Relaxed structures: amorphous SiO2/HfO2 with an oxide layer of 75% W and 25% Ta

Each slab has the added oxide between SiO2 below and HfO2 above. Learned potentials melted, quenched and relaxed it. DFT then relaxed only its middle, for up to 12 steps.

A slab (Hf24O119Si24Ta2W6), relaxed in r2SCAN:
175
Lattice="10.5 0 0 0 10.5 0 0 0 31" pbc="T T F"
O 3.003 5.303 5.429
O 2.218 7.992 5.462
O 0.328 6.162 5.662
O 0.389 10.054 5.699
O 3.007 0.001 5.992
O 3.948 2.685 5.982
Si 1.937 6.441 5.967
O 8.006 0.011 6.12
O 5.602 4.932 6.209
O 9.13 8.247 6.188
Si 1.809 9.397 6.224
Si 4.059 4.326 6.275
O 8.254 5.712 6.426
Si 9.542 6.713 6.54
Si 9.46 9.825 6.483
Si 3.913 1.186 6.701
O 5.473 0.71 6.857
Si 6.841 5.403 7.206
Si 6.946 0.243 7.363
O 2.064 6.485 7.592
O 3.537 4.511 7.755
O 1.465 8.93 7.787
O 6.519 6.773 8.029
O 9.767 10.467 7.973
O 3.166 1.264 8.147
O 10.076 6.903 8.066
O 6.835 9.361 8.233
O 7.665 1.368 8.314
O 7.048 4.171 8.261
Si 1.074 7.456 8.427
Si 9.141 1.09 8.989
O 1.438 4.208 9.141
Si 6.793 7.977 9.088
O 10.055 2.446 9.225
Si 3.064 4.31 9.232
Si 3.429 1.508 9.746
O 9.25 4.828 9.711
O 3.934 3.043 9.796
Si 7.682 4.325 9.756
Si 0.035 3.829 9.851
O 1.123 7.421 10.021
O 4.498 0.353 10.114
O 8.024 7.586 10.082
O 5.55 8.312 10.098
O 3.466 5.482 10.252
O 8.962 0.394 10.444
O 6.621 5.259 10.557
O 7.772 2.997 10.68
O 3.138 8.71 10.808
Si 4.584 9.386 10.812
O 2.223 1.593 10.887
O 0.444 3.572 11.384
Si 1.913 7.848 11.364
Si 8.22 7.641 11.717
Si 8.395 0.143 11.937
Si 3.325 5.336 11.868
Si 1.699 2.728 11.979
Si 6.306 5.39 12.15
O 7.808 9.171 12.067
O 2.284 6.514 12.233
Si 7.661 2.79 12.294
O 2.834 3.85 12.318
O 9.673 7.245 12.273
O 5.004 9.703 12.337
O 7.234 1.221 12.375
O 1.125 8.763 12.431
O 4.766 5.662 12.507
O 7.19 6.676 12.587
O 6.708 3.973 12.851
O 9.614 0.351 13.001
O 9.04 2.894 13.144
O 1.103 2.058 13.334
Si 10.051 1.748 13.722
W 0.141 8.02 13.886
O 3.267 8.596 14.175
W 4.631 9.609 14.159
O 4.213 0.915 14.396
O 8.945 8.368 14.429
O 6.116 8.6 14.452
O 0.608 6.585 14.854
O 0.731 9.276 14.995
O 9.824 1.658 15.323
Hf 7.463 7.599 15.486
O 6.815 5.725 15.675
O 4.695 9.768 16.212
Hf 3.747 1.239 16.346
O 7.752 3.065 16.273
O 7.067 0.519 16.425
O 10.039 4.471 16.418
O 1.974 0.421 16.491
O 9.012 6.691 16.593
W 8.508 1.436 16.71
Ta 8.098 4.907 16.771
O 3.377 3.02 16.928
W 0.443 6.005 16.94
O 9.552 10.191 16.937
O 6.966 8.502 17.145
W 0.767 9.695 17.081
O 2.065 5.339 17.181
O 0.963 7.862 17.167
W 5.716 9.64 17.854
O 4.722 0.878 18.084
O 8.679 1.714 18.443
Hf 2.411 3.655 18.529
O 7.772 5.134 18.526
O 10.492 5.827 18.697
O 4.68 8.592 18.666
O 1.027 9.995 18.762
O 1.075 2.362 18.881
O 6.605 10.434 19.343
O 3.629 2.789 19.858
O 6.85 7.523 19.916
O 2.68 7.921 20
O 6.465 2.502 20.136
Hf 8.352 6.427 20.146
O 9.968 7.78 20.148
Hf 4.838 1.111 20.228
O 3.074 0.173 20.273
O 2.197 4.875 20.303
Hf 1.294 6.703 20.292
Hf 1.294 1.04 20.449
Hf 8.056 1.046 20.458
O 9.903 0.41 20.552
O 7.826 4.853 21.267
O 5.073 9.994 21.471
Hf 6.423 8.478 21.634
Hf 3.175 8.991 21.593
O 7.956 9.916 21.635
Ta 6.541 3.614 21.722
Hf 3.224 3.67 21.69
O 4.988 4.678 21.68
Hf 9.881 9.073 21.712
O 1.268 9.854 21.819
O 1.627 2.308 21.938
O 4.742 2.17 22.083
O 8.003 2.171 22.095
O 1.206 7.221 22.131
O 8.302 7.413 22.077
O 4.688 7.563 22.124
O 3.015 8.622 23.743
O 6.519 8.626 23.742
O 10.022 8.623 23.74
O 3.015 3.375 23.759
O 6.512 3.375 23.756
O 10.013 3.377 23.756
O 3.016 0.848 23.947
O 10.018 0.849 23.944
O 3.018 6.093 23.942
O 6.517 6.096 23.935
O 10.017 6.095 23.94
O 6.515 0.849 23.951
Hf 1.267 1.964 24.238
Hf 4.766 1.965 24.243
Hf 8.267 1.965 24.24
Hf 1.268 7.21 24.223
Hf 4.767 7.212 24.221
Hf 8.267 7.213 24.221
Hf 3.017 4.628 25.341
Hf 6.516 4.631 25.336
Hf 10.015 4.629 25.338
Hf 3.016 9.871 25.331
Hf 6.517 9.873 25.332
Hf 10.018 9.872 25.328
O 1.262 3.33 25.713
O 4.768 3.333 25.716
O 8.264 3.335 25.712
O 1.266 8.574 25.699
O 4.77 8.58 25.694
O 8.269 8.581 25.694
O 1.267 0.517 25.76
O 4.763 0.52 25.766
O 8.27 0.521 25.761
O 1.267 5.773 25.756
O 4.768 5.777 25.757
O 8.264 5.779 25.755

A slab (Hf24O119Si24Ta2W6), relaxed in r2SCAN:
175
Lattice="10.5 0 0 0 10.5 0 0 0 30" pbc="T T F"
O 7.656 1.917 5.139
O 2.867 2.865 5.104
O 5.545 3.432 5.07
O 0.218 3.483 5.065
O 0.972 0.906 5.202
O 0.403 8.743 5.259
O 8.999 10.304 5.258
O 10.279 6.094 5.376
O 8.203 4.44 5.475
Si 1.363 2.436 5.592
Si 7.058 3.302 5.687
Si 9.795 4.607 5.826
O 2.228 7.192 5.788
Si 0.024 10.211 5.78
Si 4.264 2.882 5.95
Si 7.805 0.562 6.004
Si 0.621 7.326 5.999
O 6.435 10.212 5.999
O 4.045 9.175 6.249
O 4.459 1.349 6.478
Si 3.308 7.849 6.797
Si 5.028 10.358 6.782
O 4.31 6.599 7.087
O 1.403 2.57 7.214
O 4.238 3.925 7.207
O 6.815 3.069 7.258
O 10.083 4.404 7.437
O 0.079 10.281 7.417
O 8.265 0.832 7.549
O 2.075 5.135 7.619
O 0.199 7.421 7.583
Si 3.682 5.298 7.841
Si 1.043 3.939 8.014
O 2.537 8.238 8.186
O 5.268 10.115 8.361
Si 9.358 0.05 8.47
Si 6.471 3.211 8.792
Si 1.135 7.772 8.862
O 8.659 9.14 8.877
O 6.507 4.795 9.123
O 5.065 2.536 9.265
O 3.925 5.602 9.417
O 1.208 3.579 9.559
O 7.594 2.503 9.716
O 9.854 0.886 9.768
O 1.25 6.466 9.837
O 7.79 6.859 9.925
O 0.652 8.896 9.938
Si 5.194 9.656 9.907
O 4.45 8.225 10.043
Si 7.976 8.451 10.17
Si 6.993 5.559 10.465
O 6.669 9.342 10.497
Si 4.341 6.693 10.563
O 4.506 0.393 10.73
Si 4.666 2.025 10.756
Si 1.731 3.357 11.069
O 3.267 2.776 11.178
O 5.701 6.154 11.246
Si 7.506 2.8 11.32
Si 10.073 1.188 11.357
O 7.74 4.443 11.405
Si 1.633 6.352 11.417
O 8.958 8.517 11.435
Si 0.037 8.801 11.47
O 0.744 2.252 11.695
O 5.946 2.419 11.72
O 3.184 6.704 11.68
O 1.478 4.784 11.843
O 8.683 1.852 11.941
O 0.119 10.315 12.07
O 0.778 7.523 12.187
O 7.414 3.357 13.915
O 6.437 9.297 13.967
O 4.399 0.767 14.217
O 2.392 3.441 14.596
O 9.346 8.088 14.554
O 3.336 6.158 15.072
W 5.452 10.094 15.084
O 8.528 5.474 15.313
Hf 2.968 1.69 15.418
O 9.662 2.563 15.355
W 8.22 3.721 15.361
O 2.028 10.422 15.404
O 0.653 5.495 15.649
W 2.35 4.916 15.693
O 4.263 8.939 15.807
Ta 9.756 7.044 15.856
O 4.607 2.915 15.976
O 6.415 0.624 16.296
O 0.947 7.978 16.397
Ta 2.384 9.059 16.632
O 7.051 3.14 16.651
O 1.412 2.148 16.773
O 3.916 0.995 17.182
W 10.209 2.253 17.221
W 5.56 2.142 17.283
O 9.339 0.731 17.45
O 2.858 4.497 17.374
O 8.754 7.527 17.352
O 9.329 3.869 17.454
O 3.319 7.603 17.762
O 2.111 9.902 18.28
O 5.286 3.394 18.614
O 5.573 1.03 18.919
O 10.497 2.418 19.113
O 7.565 5.721 19.196
O 4.834 5.953 19.222
O 7.464 9.31 19.17
Hf 3.57 0.467 19.303
O 7.837 2.271 19.278
O 10.079 5.819 19.255
Hf 8.712 7.523 19.345
O 9.992 9.245 19.274
O 2.765 2.314 19.367
Hf 3.48 4.182 19.429
O 4.538 9.086 19.392
Hf 8.674 0.382 19.504
Hf 8.769 4.128 19.527
O 2.388 5.899 19.482
W 3.648 7.374 19.492
O 2.209 7.955 20.578
Hf 6.202 2.242 20.654
Hf 6.133 9.318 20.728
O 2.064 0.403 20.794
Hf 1.143 2.254 20.78
Hf 6.235 5.748 20.755
Hf 0.814 5.773 20.768
Hf 0.767 9.346 20.76
O 7.26 7.546 20.919
O 7.297 3.999 21.011
O 2.028 4.052 20.97
O 7.294 0.511 21.053
O 10.015 0.604 21.129
O 4.751 4.006 21.109
O 4.721 0.592 21.17
O 10.027 4.054 21.171
O 4.738 7.444 21.202
O 10.091 7.526 21.199
O 0.653 2.287 22.845
O 5.902 2.286 22.843
O 0.655 5.788 22.846
O 5.905 5.788 22.845
O 0.654 9.287 22.844
O 5.905 9.286 22.845
O 3.376 2.285 23.039
O 8.626 2.284 23.038
O 3.375 5.783 23.04
O 8.627 5.784 23.04
O 3.377 9.282 23.04
O 8.626 9.284 23.04
Hf 4.489 0.534 23.327
Hf 9.74 0.534 23.327
Hf 4.49 4.033 23.328
Hf 9.741 4.033 23.328
Hf 4.491 7.534 23.329
Hf 9.74 7.535 23.328
Hf 1.904 2.283 24.428
Hf 7.153 2.282 24.428
Hf 1.904 5.782 24.431
Hf 7.155 5.782 24.43
Hf 1.904 9.281 24.43
Hf 7.154 9.282 24.428
O 0.608 0.536 24.802
O 5.857 0.537 24.801
O 0.608 4.036 24.802
O 5.859 4.036 24.8
O 0.608 7.538 24.804
O 5.857 7.536 24.804
O 3.05 0.532 24.851
O 8.3 0.532 24.851
O 3.05 4.032 24.854
O 8.3 4.032 24.853
O 3.049 7.53 24.853
O 8.299 7.532 24.852

A slab (Hf24O119Si24Ta2W6), relaxed in r2SCAN:
175
Lattice="10.5 0 0 0 10.5 0 0 0 30" pbc="T T F"
O 1.528 5.65 5.058
O 10.086 7.745 5.157
O 7.409 8.107 5.246
O 4.692 8.739 5.199
O 2.846 0.21 5.307
O 0.362 1.265 5.333
O 2.357 2.89 5.26
O 3.949 4.829 5.683
Si 0.961 7.053 5.739
O 2.122 8.178 5.678
O 8.904 10.155 5.727
Si 1.901 1.433 5.821
Si 2.369 4.428 5.813
Si 8.849 8.543 5.879
Si 3.306 9.261 5.905
O 8.444 2.309 5.959
O 6.804 4.389 5.972
Si 5.981 8.136 6.009
Si 9.491 1.085 6.179
Si 5.364 5.053 6.453
O 5.612 6.641 6.492
Si 8.04 3.655 6.782
O 9.398 4.539 7.034
O 1.598 4.3 7.269
O 0.579 6.617 7.257
O 6.166 9.104 7.317
O 1.927 1.31 7.454
O 8.875 8.168 7.453
O 3.611 9.394 7.505
O 9.86 1.13 7.766
Si 0.256 5.11 7.772
O 5.057 4.369 7.884
O 7.438 3.297 8.259
Si 4.966 9.235 8.396
Si 0.757 1.27 8.571
Si 6.05 3.712 9.025
O 4.783 7.777 9.037
Si 8.61 8.184 9.053
O 1.224 2.709 9.252
O 0.06 4.97 9.381
O 5.143 10.45 9.367
O 7.576 7.027 9.567
O 8.112 9.668 9.57
O 0.605 0.417 9.938
O 5.51 2.43 9.88
O 9.953 7.852 9.925
O 6.274 4.864 10.111
Si 0.663 3.775 10.317
O 3.407 5.985 10.449
Si 4.243 7.367 10.474
Si 5.375 0.969 10.578
Si 6.801 6.226 10.762
O 3.254 8.522 11.016
O 10.181 2.791 11.165
Si 8.068 10.114 11.151
Si 0.13 1.218 11.307
O 5.592 7.148 11.346
O 6.684 0.42 11.387
O 1.644 4.408 11.434
Si 9.901 7.998 11.548
O 4.082 0.84 11.558
O 9.243 0.556 11.738
Si 2.764 5.485 11.857
O 8.458 8.71 11.919
O 0.711 8.839 11.953
O 7.598 5.745 12.073
O 1.401 1.163 12.347
Si 2.231 8.393 12.281
O 9.944 6.628 12.399
O 2.224 6.809 12.657
O 3.909 4.883 12.795
W 3.069 0.889 13.166
Si 8.696 5.975 13.203
O 2.77 9.491 13.316
O 3.677 2.551 13.419
O 9.264 4.496 13.742
O 4.811 0.263 14.073
O 6.202 3.903 14.233
W 4.524 4.114 14.428
O 8.292 6.742 14.536
O 1.201 3.553 14.784
O 6.991 9.158 14.818
O 2.342 1.027 14.951
W 10.139 4.017 15.267
O 4.329 5.662 15.334
O 0.895 7.924 15.412
W 5.506 9.971 15.529
O 4.351 8.591 15.704
O 7.033 1.082 15.929
O 4.069 3.039 15.851
Hf 7.671 7.742 16.142
O 9.307 2.691 16.152
O 10.305 5.465 16.312
Ta 2.984 1.545 16.633
O 4.734 0.69 16.725
O 6.359 6.479 16.772
O 2.465 6.387 16.89
Hf 4.47 6.94 16.944
W 0.819 7.078 16.878
O 9.386 7.862 17.249
O 6.426 9.143 17.226
W 7.958 1.686 17.264
O 9.281 0.451 17.611
O 2.021 2.864 17.624
O 2.421 10.498 17.565
O 7.294 3.257 17.921
O 1.153 8.33 18.227
O 4.175 8.289 18.674
O 7.093 0.873 18.767
O 1.029 5.518 18.84
O 4.36 5.641 18.756
Hf 9.742 9.275 18.755
O 4.393 3.124 19.081
Hf 2.591 4.176 19.07
O 7.523 5.838 19.162
Hf 5.972 9.492 19.21
O 4.263 0.232 19.264
Hf 6.117 4.406 19.304
Ta 2.602 9.637 19.326
O 7.889 8.862 19.415
O 0.792 10.466 19.413
O 9.481 2.554 20.061
O 9.915 7.947 20.288
O 2.249 2.726 20.428
Hf 4.239 6.857 20.511
O 2.429 8.02 20.492
Hf 0.571 1.536 20.623
Hf 7.829 1.548 20.62
Hf 4.378 1.732 20.582
Hf 0.753 6.502 20.552
Hf 7.967 7.058 20.557
O 5.921 7.979 20.606
O 6.282 2.858 20.656
O 2.608 0.232 21.024
O 6.04 0.284 21.03
O 2.615 5.422 20.965
O 5.732 5.421 21.041
O 9.397 0.229 21.087
O 9.516 5.606 21.109
O 0.744 1.42 22.684
O 4.245 1.419 22.686
O 7.748 1.421 22.685
O 0.748 6.668 22.683
O 4.246 6.669 22.681
O 7.746 6.671 22.683
O 0.75 4.142 22.88
O 4.248 4.142 22.88
O 7.748 4.144 22.879
O 0.752 9.393 22.881
O 4.248 9.392 22.881
O 7.748 9.394 22.88
Hf 2.501 0.007 23.171
Hf 5.998 0.008 23.17
Hf 9.5 0.007 23.168
Hf 2.499 5.257 23.167
Hf 5.998 5.257 23.167
Hf 9.499 5.257 23.166
Hf 0.749 2.671 24.268
Hf 4.249 2.672 24.27
Hf 7.749 2.672 24.268
Hf 0.75 7.92 24.267
Hf 4.248 7.919 24.268
Hf 7.747 7.921 24.267
O 2.496 1.379 24.64
O 5.998 1.379 24.64
O 9.499 1.375 24.64
O 2.501 6.628 24.637
O 5.997 6.628 24.638
O 9.497 6.625 24.638
O 2.499 3.82 24.697
O 5.999 3.819 24.694
O 9.499 3.816 24.691
O 2.499 9.069 24.699
O 5.998 9.068 24.696
O 9.499 9.065 24.691

A slab (Hf24O119Si24Ta2W6), relaxed in r2SCAN:
175
Lattice="10.5 0 0 0 10.5 0 0 0 31" pbc="T T F"
O 2.196 9.582 5.391
O 3.457 1.497 5.53
O 4.907 9.695 5.549
O 2.229 6.995 5.676
O 3.56 4.339 5.773
O 10.252 8.343 5.906
Si 3.481 10.419 5.961
Si 1.383 8.343 6.109
O 7.583 8.795 6.161
Si 2.72 5.62 6.439
Si 3.714 2.834 6.46
Si 6.082 9.27 6.626
O 9.355 0.16 6.746
O 10.402 2.577 6.671
O 1.267 4.969 6.76
Si 9.071 9.065 6.817
O 5.261 2.635 6.98
O 6.335 0.138 7.441
Si 0.986 3.529 7.434
Si 9.438 1.567 7.527
O 5.471 8.047 7.489
O 2.467 2.821 7.557
O 3.37 10.364 7.601
O 7.912 2.169 7.679
O 3.667 6.087 7.686
O 1.453 8.596 7.715
Si 6.341 1.71 7.796
O 9.073 8.654 8.405
Si 4.519 7.212 8.498
Si 2.511 9.425 8.619
O 0.241 3.894 8.808
O 10.253 1.353 8.921
O 9.43 6.233 9.146
O 3.45 8.221 9.209
O 5.959 1.556 9.357
O 5.598 6.604 9.488
O 5.781 4.13 9.687
Si 9.209 7.722 9.727
O 1.589 10.215 9.721
Si 9.842 4.799 9.769
O 8.435 4.102 10.11
Si 0.322 0.621 10.253
Si 5.533 2.682 10.393
O 7.748 7.869 10.475
Si 7.012 4.373 10.787
Si 6.335 7.118 10.821
O 0.004 7.859 10.77
O 4.083 2.3 10.945
O 9.515 10.352 10.907
O 0.156 4.903 11.142
O 0.859 1.545 11.509
O 5.09 7.866 11.542
O 3.72 10.212 11.45
O 6.619 3.013 11.596
O 6.823 5.762 11.586
Si 4.048 1.165 12.095
Si 3.929 8.794 12.22
Si 0.732 7.926 12.255
O 2.365 8.277 12.321
Si 9.019 10.064 12.445
O 7.473 9.503 12.627
O 5.532 0.952 12.714
Si 0.198 4.965 12.742
Si 1.367 2.035 13
O 0.746 6.483 13.018
O 10.244 9.059 13.007
O 2.953 1.724 13.126
O 8.865 1.04 13.158
O 1.033 3.624 13.2
Si 6.151 10.122 13.426
O 9.251 4.953 13.473
O 4.822 9.157 13.579
O 0.838 1.104 14.256
O 7.258 3.251 14.351
O 6.73 0.184 14.82
W 8.243 1.793 14.796
Ta 8.386 4.771 15.174
O 9.56 2.833 15.294
O 7.15 6.152 15.259
O 9.209 0.062 15.533
W 0.71 10.467 15.769
O 2.493 10.126 15.948
O 7.303 8.419 16.237
O 0.344 8.647 16.151
O 9.859 5.154 16.294
O 7.509 1.654 16.527
O 4.837 5.477 16.45
O 4.624 8.148 16.515
W 5.843 6.845 16.621
W 7.417 10.108 16.751
O 7.42 4.181 16.901
O 0.57 0.677 17.338
O 1.3 3.272 17.422
O 5.804 10.228 17.532
O 1.343 6.193 17.591
Hf 3.76 9.846 17.671
W 0.367 4.659 17.928
Ta 0.531 7.919 17.894
O 8.546 10.096 18.092
O 3.245 1.142 18.187
O 9.234 2.158 18.256
W 7.754 3.118 18.294
O 9.36 7.333 18.346
O 6.283 6.848 18.376
O 2.363 8.525 18.413
O 6.301 2.075 18.673
O 9.227 4.547 18.715
Hf 10.042 0.653 19.368
Hf 2.512 2.546 19.423
O 0.2 9.227 19.473
O 1.185 4.35 19.676
O 4.349 9.243 19.84
O 7.264 3.809 20.003
O 4.109 3.876 19.984
O 0.742 6.895 20.14
O 1.02 1.591 20.152
O 4.024 6.632 20.174
Hf 5.792 7.672 20.212
O 7.552 8.695 20.15
Hf 9.39 7.841 20.409
Hf 5.553 2.525 20.516
Hf 2.479 7.836 20.476
O 8.658 0.911 20.696
O 3.731 1.506 20.761
O 6.203 6.174 21.422
O 9.195 6.164 21.422
O 6.032 0.914 21.606
Hf 0.702 5.064 21.605
Hf 3.998 5.122 21.631
Hf 7.76 4.82 21.716
Hf 7.627 10.105 21.679
Hf 4.235 10.3 21.651
O 2.341 6.332 21.944
O 5.793 8.898 22.05
O 2.607 9.107 21.981
O 5.82 3.731 22.133
O 2.367 3.84 22.058
O 9.497 3.803 22.119
O 9.29 8.943 22.082
O 0.65 10.181 23.749
O 4.147 10.18 23.748
O 0.65 4.933 23.767
O 4.15 4.931 23.768
O 7.652 4.933 23.767
O 7.649 10.181 23.75
O 0.651 7.654 23.949
O 0.652 2.41 23.957
O 4.155 2.407 23.957
O 7.654 2.409 23.959
O 4.152 7.655 23.951
O 7.651 7.654 23.95
Hf 2.401 8.772 24.233
Hf 5.902 8.772 24.233
Hf 9.402 8.77 24.233
Hf 2.404 3.524 24.253
Hf 5.903 3.523 24.254
Hf 9.402 3.525 24.253
Hf 0.652 0.935 25.336
Hf 4.153 0.933 25.336
Hf 7.653 0.935 25.337
Hf 0.651 6.191 25.346
Hf 4.151 6.192 25.347
Hf 7.651 6.191 25.348
O 2.399 4.899 25.722
O 5.901 4.9 25.721
O 9.4 4.899 25.722
O 2.403 10.146 25.701
O 5.9 10.146 25.7
O 9.404 10.144 25.701
O 2.403 2.085 25.773
O 5.904 2.084 25.775
O 9.403 2.084 25.775
O 2.4 7.341 25.766
O 5.901 7.342 25.768
O 9.401 7.34 25.768

A slab (Hf24O119Si24Ta2W6), relaxed in r2SCAN:
175
Lattice="10.5 0 0 0 10.5 0 0 0 31" pbc="T T F"
O 2.8 1.732 5.41
O 3.78 4.45 5.504
O 2.109 9.531 5.643
O 5.702 6.305 5.759
O 2.849 6.98 5.835
Si 3.501 2.99 6.193
Si 4.111 5.93 6.154
O 8.087 7.658 6.229
Si 2.239 0.499 6.341
O 0.204 7.961 6.541
Si 1.842 8.138 6.484
O 8.111 5.045 6.631
Si 7.133 6.383 6.631
O 4.866 2.257 6.683
O 9.102 10.183 6.746
O 0.777 1.049 6.768
Si 9.228 8.556 6.998
O 8.94 2.442 7.056
Si 9.775 1.052 7.355
O 2.535 3.349 7.457
O 3.264 0.193 7.622
Si 8.142 3.76 7.657
O 4.159 5.885 7.778
O 6.579 3.515 7.934
O 2.259 8.384 8.053
Si 5.511 2.351 8.157
O 6.653 6.576 8.173
O 4.837 8.443 8.187
Si 3.508 9.333 8.516
Si 5.133 6.892 8.621
O 8.918 8.432 8.589
O 6.283 1.079 8.803
O 9.939 0.973 8.975
Si 2.794 3.078 9.027
O 4.367 2.756 9.226
O 8.663 4.085 9.167
O 1.881 1.885 9.492
O 2.583 4.487 9.844
O 3.687 9.717 10.044
Si 0.565 1.211 10.095
O 4.501 6.594 10.072
Si 8.689 8.584 10.19
Si 6.975 0.821 10.261
O 8.039 10.097 10.295
Si 7.946 3.752 10.643
O 7.774 2.137 10.711
Si 3.242 5.72 10.692
O 10.094 8.056 10.826
O 1.058 10.354 10.81
O 6.379 4.222 10.941
O 2.029 6.745 11.045
O 7.572 7.783 11.118
O 5.685 0.572 11.233
O 0.003 2.206 11.204
Si 4.489 9.99 11.419
O 8.845 4.41 11.807
Si 0.726 7.388 11.805
O 4.014 5.076 11.969
O 5.254 8.694 12.003
Si 5.376 4.243 12.232
Si 1.674 10.158 12.317
Si 6.776 8.355 12.432
O 3.277 10.403 12.393
O 0.066 6.199 12.676
O 1.273 8.637 12.715
Si 0.041 2.06 12.817
O 4.788 2.834 12.873
O 7.581 9.685 13.012
Si 9.808 4.819 13.067
O 1.048 0.856 13.216
O 9.033 1.565 13.186
O 0.351 3.564 13.305
O 6.255 4.836 13.458
O 6.685 7.365 13.688
W 7.864 0.58 14.236
O 6.706 1.91 14.381
O 9.027 4.942 14.457
W 4.657 2.365 14.7
O 4.307 0.723 14.831
W 6.025 6.041 14.901
O 4.4 5.603 15.147
O 3.062 3.054 15.178
O 9.058 0.368 15.489
O 6.645 10.071 15.468
O 0.701 1.855 15.825
O 9.808 6.916 15.98
O 7.102 5.258 16.085
O 5.748 7.555 16.183
O 5.515 2.996 16.308
W 9.115 5.049 16.409
O 0.562 4.644 16.483
Ta 1.66 3.172 16.706
O 8.947 3.377 16.869
W 6.43 9.039 16.915
Hf 10.084 0.907 17.303
O 0.21 9.542 17.268
O 3.262 3.846 17.605
Ta 10.11 7.806 17.608
O 7.999 8.602 17.58
O 8.286 0.919 18.021
O 8.764 5.945 17.998
O 5.225 9.707 18.004
O 3.927 1.545 18.094
W 4.921 3.099 18.058
O 1.13 6.924 18.108
O 1.042 2.133 18.302
O 5.364 4.666 18.878
O 6.057 2.117 19.263
O 9.738 7.938 19.606
O 10.141 0.258 19.829
Hf 4.736 0.556 19.775
O 2.895 10.119 19.815
O 2.863 4.982 19.901
O 3.197 7.466 19.921
Hf 8.103 1.034 19.98
O 10.171 5.254 19.955
O 6.521 7.068 19.983
Hf 1.403 6.392 20.063
O 6.569 10.12 20.067
Hf 1.543 1.127 20.179
Hf 8.422 6.438 20.232
Hf 4.687 6.158 20.281
O 3.481 2.083 20.6
O 8.706 2.735 20.615
O 1.086 2.687 21.302
O 1.169 7.902 21.434
Hf 10.016 9.207 21.368
Hf 2.9 3.795 21.501
Hf 9.95 3.959 21.467
Hf 6.498 8.757 21.533
Hf 3.04 8.868 21.453
O 8.366 7.914 21.65
O 8.389 5.263 21.846
O 4.784 7.723 21.765
O 4.701 10.287 21.777
O 8.386 10.473 21.835
O 4.586 4.99 21.853
O 1.309 5.168 21.93
O 1.293 10.415 21.863
O 3.016 3.965 23.549
O 3.016 9.213 23.549
O 10.015 9.215 23.549
O 6.516 3.963 23.551
O 10.015 3.966 23.552
O 6.515 9.214 23.55
O 3.016 1.24 23.745
O 6.516 1.241 23.747
O 10.016 1.242 23.746
O 3.016 6.491 23.747
O 6.517 6.49 23.747
O 10.017 6.493 23.743
Hf 1.265 0.129 24.031
Hf 4.766 0.128 24.034
Hf 8.265 0.13 24.034
Hf 1.265 5.379 24.034
Hf 4.766 5.379 24.034
Hf 8.267 5.378 24.034
Hf 3.016 2.714 25.133
Hf 6.516 2.716 25.135
Hf 10.016 2.715 25.135
Hf 3.017 7.965 25.134
Hf 6.518 7.963 25.134
Hf 10.017 7.964 25.132
O 1.269 4.009 25.506
O 4.762 4.009 25.507
O 8.263 4.011 25.509
O 1.264 9.259 25.505
O 4.766 9.259 25.507
O 8.265 9.259 25.507
O 1.265 1.568 25.557
O 4.766 1.568 25.558
O 8.266 1.57 25.559
O 1.265 6.818 25.559
O 4.767 6.818 25.559
O 8.269 6.818 25.559
